Relaxed structures from a DFT study of La on Si's site in a stack of amorphous SiO2 between Ru(0001) electrodes with 1.1 more O per nm²

They can include metastable forms and reference structures, such as a clean host or a free molecule. Learned potentials proposed many of the starting structures, and made any amorphous part.

A periodic cell (LaO74Ru75Si35), relaxed in r2SCAN:
185
Lattice="9.7515 0 0 0.3751 9.7442 0 0.5397 -0.2174 29.5115" pbc="T T T"
Ru 1.898 8.394 0.026
Ru 7.166 9.636 0.014
Ru 1.144 0.152 2.035
Ru 3.768 0.79 1.993
Ru 6.392 1.446 1.994
Ru 9.029 2.084 2.02
Ru 1.897 2.741 1.978
Ru 4.517 3.377 1.985
Ru 7.145 4.038 2.017
Ru 9.774 4.678 2.02
Ru 2.656 5.327 2.036
Ru 5.279 5.981 2.008
Ru 7.891 6.635 2.026
Ru 3.416 7.921 2.048
Ru 6.037 8.579 2.039
Ru 8.663 9.229 2.036
Ru 0.734 7.263 2.06
Ru 9.407 0.592 4.164
Ru 2.289 1.239 4.154
Ru 4.913 1.868 4.152
Ru 7.529 2.507 4.177
Ru 0.412 3.166 4.176
Ru 3.03 3.811 4.158
Ru 5.644 4.469 4.154
Ru 8.289 5.12 4.167
Ru 1.162 5.765 4.151
Ru 3.79 6.421 4.163
Ru 6.396 7.062 4.173
Ru 9.04 7.726 4.182
Ru 1.906 8.37 4.162
Ru 4.532 9.031 4.157
Ru 7.154 9.677 4.18
Ru 1.152 0.146 6.31
Ru 3.783 0.792 6.33
Ru 6.391 1.434 6.331
Ru 9.035 2.091 6.322
Ru 1.913 2.735 6.303
Ru 4.53 3.379 6.318
Ru 7.117 4.031 6.275
Ru 9.813 4.699 6.284
Ru 2.653 5.333 6.311
Ru 5.273 5.968 6.296
Ru 7.897 6.649 6.276
Ru 0.802 7.275 6.284
Ru 3.411 7.948 6.304
Ru 6.018 8.587 6.309
Ru 8.662 9.261 6.3
Ru 8.283 5.034 8.296
Ru 9.009 7.754 8.346
Ru 9.44 0.565 8.355
Ru 2.298 1.231 8.364
Ru 4.901 1.897 8.372
Ru 7.566 2.598 8.407
Ru 0.355 3.23 8.424
Ru 3.026 3.829 8.367
Ru 5.588 4.469 8.363
Ru 1.214 5.81 8.355
Ru 3.787 6.419 8.352
Ru 6.472 7.1 8.383
Ru 1.901 8.391 8.363
Ru 4.472 9.021 8.37
Ru 7.177 9.589 8.408
O 7.624 8.015 9.84
O 8.642 3.772 9.856
La 8.326 6.035 11.195
O 0.521 7.036 11.778
O 6.397 6.445 12.103
O 5.331 8.832 12.695
Si 5.472 7.239 13.099
O 2.528 0.332 13.213
O 3.997 6.561 13.171
Si 0.868 6.749 13.291
O 1.755 5.375 13.441
Si 4.121 0.105 13.624
O 4.919 1.489 13.91
O 4.146 4.047 13.975
Si 3.265 5.413 14.031
O 9.123 6.475 13.975
O 1.538 7.924 14.186
O 6.069 7.174 14.604
Si 2.427 9.196 14.552
O 7.932 4.176 14.668
O 0.477 2.549 14.788
Si 4.441 2.726 14.866
O 4.017 8.995 14.975
Si 8.586 5.626 15.236
O 3.053 2.272 15.52
Si 9.082 3.391 15.537
O 3.056 5.803 15.584
O 1.311 0.311 15.702
Si 1.549 1.905 15.846
O 9.765 4.824 16.029
O 5.474 2.967 16.091
Si 6.286 7.176 16.185
O 7.699 6.391 16.324
O 8.587 2.508 16.822
O 6.492 8.663 16.773
Si 3.485 6.402 16.988
O 5.122 6.404 17.019
O 1.299 2.513 17.335
O 3.005 7.933 17.266
Si 5.684 2.707 17.684
O 6.338 1.251 17.96
Si 9.622 2.698 18.094
O 2.752 5.575 18.182
Si 6.28 9.463 18.157
O 6.649 3.809 18.338
O 4.253 2.854 18.436
O 4.729 9.507 18.577
O 9.24 4.147 18.725
Si 3.398 8.63 18.68
O 1.845 -0.117 19.078
O 9.67 1.633 19.312
Si 7.743 4.502 19.275
O 7.362 6.066 19.265
O 7.101 8.73 19.337
O 3.676 7.413 19.749
Si 2.89 5.977 19.762
Si 3.747 3.102 19.948
Si 1.285 1.07 20.008
Si 7.586 7.416 20.118
O 2.349 2.297 20.171
O 3.604 4.667 20.365
O 9.169 7.54 20.365
O 1.606 6.253 20.686
O 7.74 3.909 20.785
O 4.917 2.62 20.974
O 0.912 0.376 21.402
Si 10.074 6.803 21.479
O 6.838 7.221 21.547
Si 8.475 4.16 22.192
O 9.361 5.513 22.152
O 3.657 1.007 22.447
Si 4.717 2.23 22.516
O 10.267 7.912 22.643
O 9.378 2.892 22.677
Si 1.319 9.314 22.791
Si 6.728 7.859 23.023
O 7.779 9.122 23.087
O 6.033 1.628 23.217
O 5.247 8.466 23.21
O 7.304 4.324 23.287
O 2.73 8.709 23.275
O 4.163 3.474 23.405
Si 4.079 9.517 23.487
O 0.59 0.715 23.898
Si 6.979 0.621 24.046
Si 9.531 2.105 24.098
O 6.957 6.745 24.179
Si 7.044 5.185 24.622
O 8.107 1.58 24.655
O 3.8 0.514 24.926
Si 4.186 4.12 24.89
O 3.232 5.403 25.039
O 10.129 3.13 25.207
O 6.653 9.557 25.245
O 5.68 4.606 25.278
O 8.221 4.95 25.692
O 3.61 2.988 25.935
Si 3.801 1.432 26.241
Si 9.631 4.338 26.207
O 0.917 5.589 26.172
Si 2.462 6.053 26.317
O 2.695 7.678 26.258
Si 6.315 9.544 26.807
O 5.251 1.305 27.043
O 2.695 0.621 27.15
O 5.016 8.569 27.196
Si 3.3 8.673 27.423
O 7.665 9.197 27.55
O 9.465 3.746 27.714
O 3.031 5.469 27.738
Ru 2.774 1.006 29.45
Ru 5.418 1.675 29.428
Ru 9.945 0.31 29.499
Ru 8.056 2.321 29.488
Ru 0.887 2.972 29.454
Ru 3.579 3.63 29.462
Ru 6.2 4.26 29.485
Ru 8.826 4.875 29.452
Ru 1.736 5.567 29.488
Ru 4.275 6.149 29.458
Ru 6.954 6.822 29.504
Ru 9.58 7.506 29.507
Ru 5.076 8.735 29.498

A periodic cell (LaO74Ru75Si35), relaxed in r2SCAN:
185
Lattice="9.7515 0 0 0.3751 9.7442 0 0.5397 -0.2174 29.5115" pbc="T T T"
Ru 1.907 8.348 0.003
Ru 1.157 0.096 2.011
Ru 3.782 0.735 1.967
Ru 6.403 1.395 1.967
Ru 9.042 2.032 1.984
Ru 1.913 2.694 1.959
Ru 4.532 3.328 1.969
Ru 7.152 3.987 1.99
Ru 9.789 4.629 2.001
Ru 2.665 5.273 2.017
Ru 5.294 5.926 1.98
Ru 7.902 6.587 2.001
Ru 0.748 7.208 2.039
Ru 3.428 7.866 2.021
Ru 6.045 8.521 2.013
Ru 8.679 9.171 2.013
Ru 9.417 0.536 4.131
Ru 2.311 1.182 4.117
Ru 4.925 1.813 4.128
Ru 7.547 2.458 4.128
Ru 0.426 3.108 4.137
Ru 3.04 3.759 4.15
Ru 5.663 4.414 4.145
Ru 8.297 5.07 4.125
Ru 1.169 5.707 4.147
Ru 3.801 6.369 4.144
Ru 1.917 8.314 4.149
Ru 4.54 8.971 4.129
Ru 7.162 9.619 4.13
Ru 6.412 7.003 4.157
Ru 9.05 7.67 4.167
Ru 9.046 2.04 6.219
Ru 1.153 0.085 6.293
Ru 3.805 0.733 6.294
Ru 6.415 1.398 6.307
Ru 1.904 2.693 6.307
Ru 4.545 3.323 6.285
Ru 7.159 3.963 6.281
Ru 9.815 4.62 6.301
Ru 2.675 5.284 6.293
Ru 5.278 5.919 6.286
Ru 7.918 6.572 6.263
Ru 0.816 7.227 6.272
Ru 3.426 7.881 6.29
Ru 6.028 8.534 6.265
Ru 8.684 9.208 6.279
Ru 2.354 1.146 8.324
Ru 4.944 1.844 8.346
Ru 3.022 3.767 8.35
Ru 5.717 4.416 8.342
Ru 8.276 5.055 8.298
Ru 1.18 5.696 8.343
Ru 3.788 6.362 8.338
Ru 9.023 7.711 8.324
Ru 4.492 8.962 8.342
Ru 7.14 9.528 8.348
Ru 9.465 0.456 8.383
Ru 7.457 2.505 8.402
Ru 0.504 3.218 8.422
Ru 6.476 7.027 8.357
Ru 1.913 8.368 8.35
O 9.059 2.048 9.498
O 7.594 8.067 9.813
La 8.342 6.326 11.213
O 0.54 7.236 11.877
O 6.395 6.526 12.141
O 5.315 8.891 12.741
Si 5.454 7.298 13.139
O 3.979 6.622 13.197
O 2.504 0.366 13.284
Si 0.868 6.845 13.37
O 1.735 5.452 13.462
Si 4.105 0.162 13.67
O 4.901 1.551 13.923
O 4.133 4.104 13.973
Si 3.249 5.466 14.047
O 9.111 6.549 14.018
O 1.545 7.966 14.325
O 6.047 7.213 14.642
Si 2.434 9.25 14.647
O 7.927 4.224 14.682
O 0.475 2.596 14.813
Si 4.431 2.791 14.877
O 4.034 9.068 15.042
Si 8.572 5.673 15.26
O 3.046 2.352 15.543
Si 9.076 3.439 15.553
O 3.051 5.828 15.607
O 1.323 0.382 15.785
Si 1.549 1.979 15.886
O 9.758 4.874 16.046
O 5.469 3.024 16.099
Si 6.271 7.21 16.223
O 7.682 6.422 16.355
O 8.58 2.559 16.841
O 6.486 8.694 16.81
Si 3.47 6.434 17.011
O 5.106 6.437 17.054
O 2.992 7.968 17.278
O 1.294 2.603 17.366
Si 5.668 2.752 17.692
O 6.318 1.294 17.969
Si 9.61 2.761 18.116
O 2.729 5.612 18.202
Si 6.268 9.506 18.185
O 6.631 3.851 18.348
O 4.234 2.897 18.439
O 4.715 9.543 18.601
O 9.218 4.206 18.746
Si 3.38 8.671 18.691
O 1.828 -0.067 19.069
O 9.659 1.687 19.326
Si 7.717 4.553 19.285
O 7.331 6.117 19.261
O 7.089 8.783 19.373
Si 2.874 6.013 19.781
O 3.647 7.457 19.766
Si 1.273 1.112 20.013
Si 3.736 3.14 19.954
Si 7.571 7.453 20.13
O 2.339 2.335 20.187
O 3.6 4.705 20.377
O 9.156 7.558 20.374
O 1.592 6.274 20.709
O 7.709 3.961 20.794
O 4.912 2.652 20.97
O 0.9 0.396 21.397
Si 10.057 6.825 21.494
O 6.828 7.228 21.557
Si 8.457 4.185 22.198
O 9.346 5.537 22.171
O 3.673 1.003 22.421
Si 4.719 2.237 22.506
O 9.359 2.907 22.658
O 10.252 7.939 22.653
Si 1.314 9.336 22.787
Si 6.724 7.867 23.033
O 7.775 9.131 23.078
O 6.044 1.642 23.195
O 5.24 8.463 23.218
O 7.295 4.335 23.304
O 2.725 8.725 23.262
O 4.156 3.463 23.412
Si 4.078 9.525 23.475
O 0.597 0.742 23.89
Si 6.981 0.634 24.033
Si 9.526 2.126 24.082
O 6.96 6.759 24.193
O 8.108 1.591 24.648
Si 7.032 5.198 24.636
O 3.799 0.534 24.906
Si 4.173 4.118 24.892
O 3.198 5.386 25.019
O 6.274 -0.173 25.228
O 10.124 3.159 25.18
O 5.659 4.628 25.281
O 8.2 4.952 25.713
O 3.617 2.987 25.95
Si 3.805 1.427 26.238
Si 9.621 4.344 26.203
O 0.896 5.604 26.176
O 2.692 7.673 26.233
Si 2.448 6.051 26.301
Si 6.317 9.525 26.79
O 5.255 1.286 27.042
O 2.7 0.603 27.136
O 5.019 8.548 27.164
Si 3.306 8.656 27.403
O 7.668 9.157 27.519
O 9.475 3.718 27.697
O 3.03 5.461 27.712
Ru 2.784 0.96 29.429
Ru 5.429 1.627 29.407
Ru 0.905 2.929 29.435
Ru 3.588 3.574 29.445
Ru 8.838 4.826 29.433
Ru 4.288 6.099 29.432
Ru 9.954 0.258 29.476
Ru 8.069 2.267 29.461
Ru 6.213 4.207 29.462
Ru 1.75 5.513 29.467
Ru 6.959 6.765 29.476
Ru 9.594 7.454 29.484
Ru 5.085 8.681 29.47
Ru 7.716 9.366 29.498

A periodic cell (LaO74Ru75Si35), relaxed in r2SCAN:
185
Lattice="9.7515 0 0 0.3751 9.7442 0 0.5397 -0.2174 29.5115" pbc="T T T"
Ru 1.87 8.359 0.01
Ru 7.134 9.596 0.004
Ru 1.113 0.112 2.024
Ru 3.732 0.751 1.984
Ru 6.358 1.403 1.979
Ru 9.003 2.041 2.007
Ru 1.866 2.696 1.967
Ru 4.489 3.341 1.975
Ru 7.109 4.001 1.999
Ru 9.743 4.639 1.999
Ru 2.624 5.29 2.03
Ru 5.248 5.942 1.996
Ru 7.852 6.596 2.014
Ru 0.706 7.225 2.048
Ru 3.383 7.88 2.037
Ru 6.003 8.534 2.029
Ru 8.631 9.192 2.024
Ru 4.871 1.828 4.133
Ru 7.493 2.471 4.125
Ru 0.38 3.129 4.147
Ru 3.003 3.77 4.135
Ru 8.258 5.074 4.137
Ru 1.125 5.723 4.145
Ru 4.497 8.984 4.148
Ru 9.376 0.552 4.153
Ru 2.251 1.198 4.16
Ru 5.617 4.431 4.151
Ru 3.746 6.376 4.163
Ru 6.363 7.019 4.176
Ru 9.003 7.684 4.161
Ru 1.871 8.323 4.161
Ru 7.116 9.631 4.16
Ru 9.755 4.644 6.222
Ru 1.116 0.091 6.293
Ru 3.752 0.744 6.306
Ru 6.36 1.399 6.282
Ru 9.005 2.057 6.321
Ru 1.857 2.704 6.315
Ru 4.497 3.341 6.301
Ru 7.102 3.995 6.278
Ru 2.602 5.293 6.328
Ru 5.229 5.927 6.291
Ru 7.859 6.563 6.286
Ru 0.775 7.221 6.306
Ru 3.376 7.9 6.307
Ru 5.985 8.552 6.292
Ru 8.624 9.23 6.265
Ru 9.411 0.602 8.345
Ru 4.866 1.839 8.345
Ru 7.451 2.428 8.332
Ru 3.052 3.749 8.35
Ru 8.205 5.036 8.341
Ru 8.94 7.724 8.292
Ru 2.245 1.211 8.354
Ru 0.375 3.077 8.43
Ru 5.646 4.451 8.352
Ru 1.181 5.791 8.427
Ru 3.719 6.371 8.353
Ru 6.445 7.033 8.376
Ru 1.894 8.31 8.362
Ru 4.446 8.988 8.353
Ru 7.168 9.585 8.4
O 9.727 4.676 9.66
O 7.576 8.086 9.814
La 8.484 6.362 11.215
O 0.644 7.32 11.926
O 6.514 6.508 12.16
O 5.408 8.876 12.759
Si 5.556 7.277 13.142
O 4.073 6.616 13.191
O 2.586 0.334 13.309
Si 0.958 6.868 13.404
O 1.816 5.467 13.46
Si 4.191 0.143 13.687
O 4.971 1.543 13.929
O 4.21 4.095 13.951
Si 3.334 5.462 14.038
O 9.193 6.554 14.028
O 1.639 7.951 14.399
O 7.991 4.23 14.681
O 6.123 7.194 14.657
Si 2.528 9.242 14.69
O 0.527 2.58 14.814
Si 4.496 2.79 14.87
O 4.131 9.068 15.075
Si 8.644 5.673 15.264
O 3.103 2.373 15.534
Si 9.135 3.437 15.55
O 3.146 5.803 15.605
O 1.411 0.388 15.814
Si 1.612 1.988 15.891
O 9.828 4.866 16.043
O 5.524 3.025 16.101
Si 6.344 7.201 16.237
O 7.756 6.413 16.37
O 8.633 2.563 16.84
O 6.563 8.687 16.82
Si 3.535 6.423 17.011
O 5.171 6.443 17.073
O 3.038 7.954 17.272
O 1.349 2.619 17.367
Si 5.716 2.749 17.693
O 6.364 1.291 17.971
Si 9.661 2.771 18.114
O 2.785 5.605 18.2
Si 6.315 9.503 18.186
O 6.679 3.848 18.347
O 4.283 2.894 18.443
O 4.758 9.537 18.583
O 9.263 4.213 18.747
Si 3.423 8.665 18.683
O 1.872 -0.072 19.067
O 9.706 1.691 19.318
Si 7.759 4.554 19.285
O 7.359 6.115 19.268
O 7.121 8.786 19.39
Si 2.915 6.01 19.78
O 3.686 7.455 19.764
Si 1.315 1.109 20.008
Si 3.778 3.138 19.956
Si 7.603 7.451 20.137
O 2.383 2.33 20.185
O 3.637 4.702 20.38
O 9.189 7.547 20.37
O 1.63 6.273 20.707
O 7.749 3.957 20.792
O 4.946 2.65 20.981
O 0.931 0.398 21.393
Si 10.092 6.818 21.491
O 6.864 7.23 21.567
Si 8.481 4.187 22.203
O 9.383 5.531 22.174
O 3.689 1.008 22.429
Si 4.735 2.242 22.517
O 10.273 7.938 22.647
O 9.371 2.906 22.677
Si 1.332 9.337 22.782
Si 6.743 7.872 23.04
O 7.79 9.138 23.098
O 6.052 1.651 23.226
O 5.258 8.468 23.218
O 7.305 4.348 23.292
O 2.742 8.725 23.26
O 4.157 3.471 23.411
Si 4.093 9.526 23.478
O 0.607 0.738 23.89
Si 6.989 0.637 24.055
Si 9.538 2.119 24.096
O 6.968 6.763 24.202
Si 7.037 5.199 24.631
O 8.122 1.586 24.669
O 3.8 0.529 24.914
Si 4.175 4.122 24.892
O 3.202 5.391 25.033
O 6.275 -0.171 25.246
O 10.136 3.148 25.2
O 5.663 4.628 25.275
O 8.203 4.943 25.707
O 3.613 2.989 25.946
Si 3.793 1.428 26.24
Si 9.619 4.339 26.209
O 0.893 5.599 26.182
O 2.681 7.672 26.245
Si 2.443 6.049 26.312
Si 6.302 9.53 26.805
O 2.682 0.608 27.136
O 5.237 1.289 27.054
O 5.002 8.554 27.18
Si 3.287 8.662 27.413
O 7.651 9.167 27.541
O 9.452 3.724 27.706
O 3.012 5.459 27.729
Ru 2.74 0.971 29.44
Ru 5.385 1.638 29.416
Ru 0.861 2.935 29.442
Ru 8.799 4.837 29.442
Ru 9.914 0.271 29.484
Ru 8.022 2.278 29.469
Ru 3.548 3.589 29.452
Ru 6.171 4.224 29.471
Ru 1.71 5.531 29.482
Ru 4.242 6.112 29.451
Ru 6.922 6.778 29.489
Ru 9.552 7.464 29.496
Ru 5.051 8.696 29.486

A periodic cell (LaO74Ru75Si35), relaxed in r2SCAN:
185
Lattice="9.7515 0 0 0.3751 9.7442 0 0.5397 -0.2174 29.5115" pbc="T T T"
Ru 9.401 0.499 0.017
Ru 7.509 2.507 0.003
Ru 5.658 4.444 0.003
Ru 1.196 5.754 0.006
Ru 6.408 7.005 0.017
Ru 9.046 7.696 0.027
Ru 1.896 8.37 0.048
Ru 4.541 8.92 0.011
Ru 7.166 9.61 0.034
Ru 3.761 0.752 2.02
Ru 6.393 1.416 2.021
Ru 1.898 2.71 2.005
Ru 4.512 3.351 2.023
Ru 7.146 4.009 2.029
Ru 5.273 5.958 2.035
Ru 7.891 6.605 2.042
Ru 1.139 0.123 2.064
Ru 9.028 2.047 2.055
Ru 9.773 4.648 2.054
Ru 2.654 5.296 2.069
Ru 0.739 7.236 2.09
Ru 3.415 7.888 2.076
Ru 6.031 8.549 2.065
Ru 8.666 9.201 2.068
Ru 9.393 0.546 4.214
Ru 2.288 1.207 4.189
Ru 4.899 1.833 4.161
Ru 7.528 2.491 4.186
Ru 0.409 3.132 4.187
Ru 3.028 3.784 4.199
Ru 5.654 4.434 4.171
Ru 8.278 5.095 4.188
Ru 1.16 5.73 4.19
Ru 3.79 6.38 4.207
Ru 6.404 7.035 4.189
Ru 9.029 7.69 4.209
Ru 1.904 8.332 4.206
Ru 4.528 8.986 4.197
Ru 7.151 9.652 4.19
Ru 1.158 0.104 6.339
Ru 3.767 0.758 6.338
Ru 9.018 2.06 6.343
Ru 1.906 2.7 6.333
Ru 4.529 3.357 6.338
Ru 7.148 3.994 6.286
Ru 2.659 5.3 6.343
Ru 7.913 6.606 6.29
Ru 3.406 7.906 6.333
Ru 6.024 8.547 6.338
Ru 6.409 1.423 6.356
Ru 9.77 4.652 6.356
Ru 5.285 5.942 6.382
Ru 0.771 7.264 6.354
Ru 8.66 9.183 6.363
Ru 6.761 -0.043 8.383
Ru 9.378 0.548 8.393
Ru 2.271 1.196 8.391
Ru 4.846 1.793 8.377
Ru 0.459 3.156 8.383
Ru 3.032 3.818 8.402
Ru 5.584 4.418 8.448
Ru 8.298 5.062 8.403
Ru 1.174 5.699 8.392
Ru 3.814 6.37 8.397
Ru 6.307 7.095 8.447
Ru 1.886 8.366 8.399
Ru 4.567 8.97 8.4
Ru 7.561 2.433 8.463
Ru 9.133 7.777 8.459
O 7.905 6.688 9.622
O 7.115 3.949 9.757
La 8.178 5.274 11.563
O 10.028 6.606 11.644
O 6.541 6.543 12.146
O 5.437 8.926 12.633
O 2.632 0.507 12.974
O 4.105 6.619 13.119
Si 0.849 6.726 13.11
Si 5.563 7.343 13.083
O 1.828 5.436 13.38
Si 4.18 0.214 13.499
O 1.572 8.078 13.631
O 4.966 1.585 13.878
O 4.183 4.154 14.049
Si 3.316 5.533 14.008
O 9.252 6.627 14.081
Si 2.414 9.298 14.208
O 8.006 4.337 14.578
O 6.112 7.312 14.608
O 0.454 2.66 14.697
O 3.952 9.06 14.77
Si 4.437 2.779 14.867
Si 8.666 5.757 15.281
O 1.231 0.337 15.374
O 3.023 2.286 15.437
Si 9.081 3.478 15.499
O 3.02 6.03 15.521
Si 1.508 1.9 15.701
O 5.457 2.973 16.108
O 9.77 4.868 16.079
Si 6.297 7.242 16.189
O 7.73 6.492 16.342
O 8.542 2.555 16.734
O 6.411 8.718 16.82
O 5.144 6.391 16.958
Si 3.51 6.512 16.955
O 1.241 2.403 17.227
O 3.144 8.062 17.27
Si 5.678 2.728 17.702
O 6.368 1.289 17.99
Si 9.589 2.654 18.024
O 2.744 5.681 18.128
Si 6.289 9.511 18.219
O 6.632 3.842 18.348
O 4.234 2.849 18.429
O 9.237 4.099 18.684
Si 3.454 8.681 18.737
O 4.765 9.596 18.73
O 1.845 -0.133 19.124
O 9.644 1.592 19.244
Si 7.763 4.498 19.273
O 7.412 6.071 19.267
O 7.145 8.74 19.34
Si 2.894 6.013 19.728
O 3.728 7.423 19.753
Si 3.713 3.103 19.936
Si 1.248 1.072 20.005
O 2.302 2.312 20.142
Si 7.614 7.423 20.127
O 3.57 4.676 20.303
O 9.192 7.564 20.369
O 1.627 6.304 20.668
O 7.774 3.906 20.78
O 4.88 2.643 20.974
O 0.855 0.413 21.41
Si 10.094 6.823 21.481
O 6.852 7.23 21.547
O 9.392 5.518 22.132
Si 8.494 4.172 22.196
O 3.639 1.026 22.446
Si 4.699 2.249 22.521
O 9.39 2.907 22.691
O 10.261 7.926 22.653
Si 1.303 9.337 22.796
Si 6.724 7.875 23.024
O 7.77 9.141 23.087
O 6.017 1.642 23.214
O 5.241 8.483 23.192
O 2.723 8.729 23.248
O 7.314 4.354 23.275
O 4.149 3.494 23.406
Si 4.072 9.532 23.484
O 0.584 0.726 23.915
Si 6.964 0.637 24.052
Si 9.527 2.119 24.116
O 6.948 6.76 24.179
Si 7.045 5.199 24.621
O 8.093 1.601 24.652
O 3.792 0.518 24.924
Si 4.181 4.127 24.901
O 3.229 5.408 25.058
O 10.123 3.139 25.226
O 6.273 -0.178 25.251
O 5.681 4.609 25.268
O 8.221 4.962 25.689
O 3.612 2.985 25.936
Si 3.796 1.427 26.25
Si 9.625 4.351 26.227
O 0.913 5.599 26.183
Si 2.459 6.058 26.339
O 2.692 7.682 26.274
Si 6.311 9.543 26.82
O 5.244 1.302 27.05
O 2.692 0.615 27.156
O 5.015 8.564 27.203
Si 3.301 8.671 27.445
O 7.66 9.202 27.562
O 9.46 3.759 27.73
O 3.026 5.471 27.756
Ru 2.766 0.986 29.473
Ru 5.415 1.649 29.457
Ru 0.896 2.949 29.478
Ru 3.57 3.593 29.498
Ru 8.822 4.844 29.483
Ru 4.275 6.121 29.483

A periodic cell (LaO74Ru75Si35), relaxed in r2SCAN:
185
Lattice="9.7515 0 0 0.3751 9.7442 0 0.5397 -0.2174 29.5115" pbc="T T T"
Ru 9.365 0.52 0.021
Ru 7.473 2.523 0.013
Ru 5.623 4.467 0.007
Ru 1.155 5.777 0.008
Ru 6.367 7.023 0.02
Ru 9.006 7.713 0.031
Ru 4.501 8.942 0.017
Ru 7.128 9.63 0.044
Ru 1.855 8.388 0.05
Ru 3.723 0.777 2.023
Ru 6.347 1.44 2.027
Ru 1.854 2.733 2.008
Ru 4.468 3.366 2.023
Ru 7.107 4.03 2.046
Ru 5.235 5.978 2.038
Ru 7.847 6.624 2.047
Ru 1.1 0.143 2.07
Ru 8.988 2.071 2.056
Ru 9.733 4.668 2.052
Ru 2.613 5.318 2.074
Ru 0.698 7.257 2.09
Ru 3.373 7.911 2.082
Ru 5.99 8.567 2.071
Ru 8.628 9.221 2.072
Ru 9.356 0.571 4.205
Ru 2.243 1.229 4.191
Ru 4.859 1.86 4.18
Ru 7.485 2.507 4.206
Ru 0.362 3.157 4.215
Ru 2.978 3.803 4.191
Ru 5.602 4.459 4.176
Ru 8.238 5.123 4.2
Ru 1.119 5.756 4.189
Ru 3.746 6.407 4.206
Ru 6.364 7.051 4.196
Ru 8.986 7.712 4.21
Ru 1.857 8.355 4.209
Ru 4.485 9.015 4.199
Ru 7.11 9.671 4.182
Ru 1.113 0.139 6.35
Ru 3.726 0.789 6.35
Ru 6.346 1.427 6.329
Ru 8.985 2.078 6.336
Ru 1.863 2.725 6.345
Ru 4.476 3.374 6.331
Ru 7.089 4.02 6.329
Ru 9.747 4.678 6.339
Ru 2.612 5.326 6.34
Ru 7.85 6.654 6.303
Ru 3.364 7.933 6.331
Ru 5.249 5.981 6.364
Ru 0.719 7.279 6.362
Ru 5.982 8.561 6.358
Ru 8.616 9.22 6.371
Ru 6.709 -0.029 8.384
Ru 9.368 0.524 8.396
Ru 2.246 1.235 8.398
Ru 4.847 1.869 8.393
Ru 7.523 2.56 8.433
Ru 0.312 3.199 8.441
Ru 2.978 3.824 8.396
Ru 5.51 4.424 8.383
Ru 8.246 5.045 8.383
Ru 1.187 5.772 8.393
Ru 3.767 6.425 8.397
Ru 1.843 8.38 8.402
Ru 4.511 8.999 8.404
Ru 6.273 7.098 8.459
Ru 9.077 7.809 8.459
O 7.889 6.66 9.618
O 8.594 3.592 9.917
La 8.337 5.308 11.581
O 10.151 6.683 11.648
O 6.56 6.453 12.122
O 5.502 8.873 12.644
O 2.699 0.448 13.015
O 4.138 6.595 13.125
Si 0.931 6.725 13.134
Si 5.615 7.279 13.068
O 1.876 5.406 13.384
Si 4.256 0.163 13.52
O 1.638 8.041 13.746
O 5.034 1.543 13.882
O 4.247 4.113 14.013
Si 3.371 5.486 14.004
O 9.288 6.57 14.04
Si 2.499 9.268 14.277
O 8.055 4.295 14.577
O 6.172 7.24 14.593
O 0.517 2.624 14.702
O 4.046 9.031 14.815
Si 4.503 2.751 14.853
Si 8.711 5.719 15.267
O 1.32 0.322 15.434
O 3.088 2.279 15.436
Si 9.14 3.447 15.494
O 3.087 5.951 15.528
Si 1.578 1.895 15.72
O 5.515 2.962 16.099
O 9.829 4.845 16.062
Si 6.352 7.208 16.177
O 7.789 6.461 16.336
O 8.604 2.533 16.736
O 6.478 8.691 16.79
O 5.195 6.378 16.966
Si 3.56 6.467 16.956
O 1.307 2.419 17.237
O 3.159 8.012 17.259
Si 5.726 2.707 17.694
O 6.406 1.262 17.972
Si 9.646 2.651 18.026
O 2.797 5.637 18.132
Si 6.329 9.482 18.189
O 6.687 3.814 18.339
O 4.287 2.835 18.428
O 9.285 4.094 18.684
Si 3.485 8.649 18.716
O 4.798 9.56 18.677
O 2.261 9.588 19.114
O 9.695 1.581 19.238
Si 7.806 4.479 19.27
O 7.438 6.048 19.269
O 7.172 8.715 19.324
Si 2.932 5.989 19.73
O 3.761 7.401 19.744
Si 3.761 3.084 19.935
Si 1.294 1.052 19.998
O 2.353 2.287 20.136
Si 7.641 7.404 20.12
O 3.608 4.655 20.314
O 9.22 7.542 20.36
O 1.659 6.285 20.662
O 7.812 3.88 20.774
O 4.921 2.623 20.978
O 0.891 0.397 21.402
Si 10.123 6.802 21.474
O 6.878 7.224 21.542
O 9.419 5.5 22.129
Si 8.518 4.155 22.195
O 3.66 1.017 22.447
Si 4.721 2.238 22.526
O 10.284 7.91 22.642
O 9.408 2.891 22.702
Si 1.326 9.321 22.789
Si 6.744 7.864 23.02
O 7.788 9.132 23.097
O 6.032 1.633 23.235
O 5.262 8.473 23.189
O 2.745 8.713 23.242
O 7.326 4.343 23.26
O 4.159 3.487 23.401
Si 4.091 9.52 23.482
O 0.599 0.706 23.91
Si 6.977 0.622 24.067
Si 9.543 2.098 24.123
O 6.963 6.746 24.172
Si 7.055 5.183 24.609
O 8.111 1.581 24.665
O 3.798 0.502 24.925
Si 4.189 4.118 24.896
O 3.24 5.4 25.066
O 10.138 3.115 25.237
O 5.692 4.597 25.258
O 6.653 9.552 25.261
O 8.229 4.94 25.676
O 3.615 2.976 25.928
Si 3.792 1.419 26.246
Si 9.63 4.333 26.225
O 0.915 5.582 26.176
Si 2.458 6.043 26.344
O 2.685 7.668 26.282
Si 6.3 9.532 26.826
O 2.678 0.615 27.149
O 5.237 1.294 27.054
O 4.998 8.562 27.209
Si 3.282 8.672 27.447
O 7.643 9.181 27.576
O 9.448 3.758 27.732
O 3.007 5.452 27.768
Ru 2.732 1.004 29.474
Ru 5.374 1.662 29.461
Ru 0.848 2.963 29.485
Ru 3.535 3.616 29.494
Ru 8.782 4.868 29.48
Ru 4.236 6.14 29.495
